Relaxed crystal structures

Mg2TaN3 (Cmc21), relaxed in PBEsol:
{"group": "Cmc2_1", "cell": {"a": 10.142, "b": 5.961, "c": 5.208}, "sites": [["Ta", "4a", 0, 0.3328, 0], ["Mg", "8b", 0.1696, 0.8389, -0.0013], ["N", "8b", 0.1557, 0.8241, 0.4023], ["N", "4a", 0, 0.3498, 0.3791]]}

Li2ZrWN4 (Pc), relaxed in r2SCAN:
{"group": "Pn", "cell": {"a": 7.446, "b": 6.092, "c": 4.334, "beta": 90.45}, "sites": [["Zr", "2a", 0.248, 0.3364, 0.99], ["Li", "2a", 0.7728, 0.3074, 0.9939], ["Li", "2a", 0.4811, 0.8411, 0.9933], ["W", "2a", 0.0184, 0.8345, 1.0379], ["N", "2a", 0.2321, 0.6784, 0.9799], ["N", "2a", 0.7975, 0.6795, 0.9837], ["N", "2a", 0.0208, 0.1425, 0.9795], ["N", "2a", 0.502, 0.1748, 0.9656]]}

Li2TiWN4 (Pc), relaxed in r2SCAN:
{"group": "Pn", "cell": {"a": 6.766, "b": 5.665, "c": 5.089, "beta": 90.19}, "sites": [["Ti", "2a", 0.248, 0.3299, 0.99], ["Li", "2a", 0.7531, 0.3315, 0.9829], ["Li", "2a", 0.498, 0.8317, 0.9823], ["W", "2a", 0.0011, 0.8286, 0.9949], ["N", "2a", 0.2248, 0.6573, 0.8998], ["N", "2a", 0.7718, 0.6899, 0.8634], ["N", "2a", 0.0205, 0.146, 0.9005], ["N", "2a", 0.4834, 0.1878, 0.8574]]}

Li2HfWN4 (Pc), relaxed in r2SCAN:
{"group": "Pn", "cell": {"a": 7.44, "b": 6.049, "c": 4.3, "beta": 90.4}, "sites": [["Hf", "2a", 0.248, 0.3354, 0.99], ["Li", "2a", 0.7713, 0.3087, 0.992], ["Li", "2a", 0.4822, 0.8384, 0.9914], ["W", "2a", 0.0166, 0.8344, 1.0346], ["N", "2a", 0.2301, 0.6765, 0.9791], ["N", "2a", 0.7931, 0.6801, 0.9822], ["N", "2a", 0.0211, 0.1441, 0.9791], ["N", "2a", 0.4994, 0.1755, 0.9673]]}

LiMgScWN4 (Pc), relaxed in r2SCAN:
{"group": "Pn", "cell": {"a": 7.378, "b": 6.043, "c": 4.403, "beta": 90.35}, "sites": [["Sc", "2a", 0.248, 0.3282, 0.988], ["Mg", "2a", 0.7717, 0.3193, 0.9903], ["Li", "2a", 0.4997, 0.8419, 0.9904], ["W", "2a", 0.0124, 0.8316, 1.0338], ["N", "2a", 0.2328, 0.6783, 0.974], ["N", "2a", 0.7909, 0.6753, 0.9774], ["N", "2a", 0.0105, 0.1399, 0.972], ["N", "2a", 0.5074, 0.1793, 0.9553]]}

NaLiZrWN4 (Pc), relaxed in r2SCAN:
{"group": "Pn", "cell": {"a": 7.278, "b": 5.927, "c": 5.321, "beta": 90.08}, "sites": [["Zr", "2a", 0.248, 0.3308, 0.99], ["Li", "2a", 0.7517, 0.3244, 0.9933], ["Na", "2a", 0.4966, 0.8332, 0.9748], ["W", "2a", 0.003, 0.8175, 0.0001], ["N", "2a", 0.2091, 0.6622, 0.8875], ["N", "2a", 0.7904, 0.6814, 0.8739], ["N", "2a", 0.0185, 0.1277, 0.9321], ["N", "2a", 0.4934, 0.2172, 0.8455]]}

LiYMgWN4 (Pc), relaxed in r2SCAN:
{"group": "Pn", "cell": {"a": 7.399, "b": 6.106, "c": 4.881, "beta": 90.52}, "sites": [["Y", "2a", 0.248, 0.3326, 0.988], ["Mg", "2a", 0.7681, 0.3064, 1.0073], ["Li", "2a", 0.484, 0.8586, 1.0138], ["W", "2a", 0.0143, 0.8296, 0.033], ["N", "2a", 0.2342, 0.6996, 0.9392], ["N", "2a", 0.8046, 0.6573, 0.9644], ["N", "2a", -0.0027, 0.1265, 0.9378], ["N", "2a", 0.5173, 0.1752, 0.9098]]}

LiErMgWN4 (Pc), relaxed in r2SCAN:
{"group": "Pn", "cell": {"a": 7.531, "b": 6.143, "c": 4.622, "beta": 90.54}, "sites": [["Er", "2a", 0.248, 0.3323, 0.988], ["Mg", "2a", 0.7728, 0.3071, -0.0011], ["Li", "2a", 0.4824, 0.8584, 0.0039], ["W", "2a", 0.0174, 0.8294, 0.0392], ["N", "2a", 0.2368, 0.6963, 0.9633], ["N", "2a", 0.809, 0.6588, 0.976], ["N", "2a", 0.0029, 0.1293, 0.9603], ["N", "2a", 0.5159, 0.1786, 0.9375]]}

LiYMgMoN4 (Pc), relaxed in r2SCAN:
{"group": "Pn", "cell": {"a": 7.473, "b": 6.122, "c": 4.769, "beta": 90.61}, "sites": [["Y", "2a", 0.248, 0.3318, 0.988], ["Mg", "2a", 0.7698, 0.305, 1.0054], ["Li", "2a", 0.4816, 0.8605, 1.0114], ["Mo", "2a", 0.0163, 0.8292, 0.0391], ["N", "2a", 0.2351, 0.7004, 0.952], ["N", "2a", 0.8081, 0.6564, 0.9735], ["N", "2a", -0.0014, 0.1256, 0.9486], ["N", "2a", 0.5172, 0.1764, 0.9222]]}

LiTbMgWN4 (Pc), relaxed in r2SCAN:
{"group": "Pn", "cell": {"a": 7.329, "b": 6.074, "c": 5.011, "beta": 90.44}, "sites": [["Tb", "2a", 0.248, 0.332, 0.988], ["Mg", "2a", 0.765, 0.3067, 0.0075], ["Li", "2a", 0.4861, 0.8573, 0.0135], ["W", "2a", 0.0119, 0.8297, 0.026], ["N", "2a", 0.2323, 0.7007, 0.9245], ["N", "2a", 0.801, 0.6571, 0.955], ["N", "2a", -0.0061, 0.1256, 0.9246], ["N", "2a", 0.5177, 0.1733, 0.8934]]}

Li2HoYMg2W2N8 (P1), relaxed in r2SCAN:
{"group": "P1", "cell": {"a": 7.49, "b": 6.139, "c": 4.739, "alpha": 89.96, "beta": 90.55, "gamma": 89.87}, "sites": [["Y", "1a", 0.248, 0.3325, 0.988], ["Ho", "1a", 0.7493, 0.667, 0.4892], ["Mg", "1a", 0.7713, 0.3069, 0.0045], ["Mg", "1a", 0.2725, 0.6949, 0.5039], ["Li", "1a", 0.484, 0.8592, 0.0104], ["Li", "1a", 0.9802, 0.1389, 0.5112], ["W", "1a", 0.0168, 0.8291, 0.0382], ["W", "1a", 0.5181, 0.1707, 0.5382], ["N", "1a", 0.237, 0.7002, 0.9539], ["N", "1a", 0.7369, 0.3023, 0.4538], ["N", "1a", 0.8091, 0.6568, 0.9721], ["N", "1a", 0.3101, 0.3432, 0.4733], ["N", "1a", -0.0005, 0.1267, 0.9509], ["N", "1a", 0.5022, 0.8725, 0.4512], ["N", "1a", 0.5185, 0.1767, 0.9261], ["N", "1a", 0.0172, 0.8221, 0.4265]]}

LiHoMgWN4 (Pc), relaxed in r2SCAN:
{"group": "Pn", "cell": {"a": 7.525, "b": 6.146, "c": 4.67, "beta": 90.55}, "sites": [["Ho", "2a", 0.248, 0.3326, 0.988], ["Mg", "2a", 0.7724, 0.3062, 0.0009], ["Li", "2a", 0.4813, 0.8599, 0.007], ["W", "2a", 0.0176, 0.8291, 0.0389], ["N", "2a", 0.237, 0.6979, 0.9595], ["N", "2a", 0.8101, 0.6572, 0.9748], ["N", "2a", 0.0017, 0.1279, 0.9564], ["N", "2a", 0.5168, 0.1782, 0.9329]]}

LiHoMgWN4 (Pc), relaxed in PBEsol:
{"group": "Pn", "cell": {"a": 7.627, "b": 6.171, "c": 4.498, "beta": 90.53}, "sites": [["Ho", "2a", 0.248, 0.3318, 0.988], ["Mg", "2a", 0.7758, 0.3049, 0.9951], ["Li", "2a", 0.4793, 0.8618, -0.0023], ["W", "2a", 0.0202, 0.8281, 0.0391], ["N", "2a", 0.2397, 0.6968, 0.9734], ["N", "2a", 0.8151, 0.6557, 0.9813], ["N", "2a", 0.0049, 0.1287, 0.9695], ["N", "2a", 0.5164, 0.1801, 0.9514]]}

LiHoMgWN4 (I-4), relaxed in r2SCAN:
{"group": "I-4", "cell": {"a": 4.972, "c": 8.851}, "sites": [["W", "2a", 0, 0, 0], ["Ho", "2b", 0, 0, 0.5], ["Li", "2c", 0, 0.5, 0.25], ["Mg", "2d", 0, 0.5, 0.75], ["N", "8g", 0.2248, 0.2119, 0.1204]]}

LiHoMgWN4 (Pna21), relaxed in r2SCAN:
{"group": "Pna2_1", "cell": {"a": 12.14, "b": 7.621, "c": 4.691}, "sites": [["W", "4a", 0.0858, 0.769, 0.039], ["Li", "4a", 0.071, 0.206, 0.0114], ["Ho", "4a", 0.1555, 0.4929, 0.4898], ["Mg", "4a", 0.1622, 0.0152, 0.5022], ["N", "4a", 0.1616, 0.9781, 0.9549], ["N", "4a", 0.1607, 0.5534, 0.9756], ["N", "4a", 0.0654, 0.236, 0.4543], ["N", "4a", 0.0897, 0.7692, 0.4306]]}

LiHoMgWN4 (P21/c), relaxed in r2SCAN:
{"group": "P2_1/n", "cell": {"a": 7.408, "b": 12.036, "c": 4.826, "beta": 90.43}, "sites": [["W", "4e", 0.493, 0.1701, 0.3048], ["Li", "4e", 0.9714, 0.1734, 0.2839], ["Ho", "4e", 0.2362, 0.0823, 0.7571], ["Mg", "4e", 0.736, 0.0965, 0.7763], ["N", "4e", 0.7144, 0.1025, 0.2209], ["N", "4e", 0.279, 0.0846, 0.2429], ["N", "4e", 0.9767, 0.1782, 0.7151], ["N", "4e", 0.4931, 0.1687, 0.6855]]}
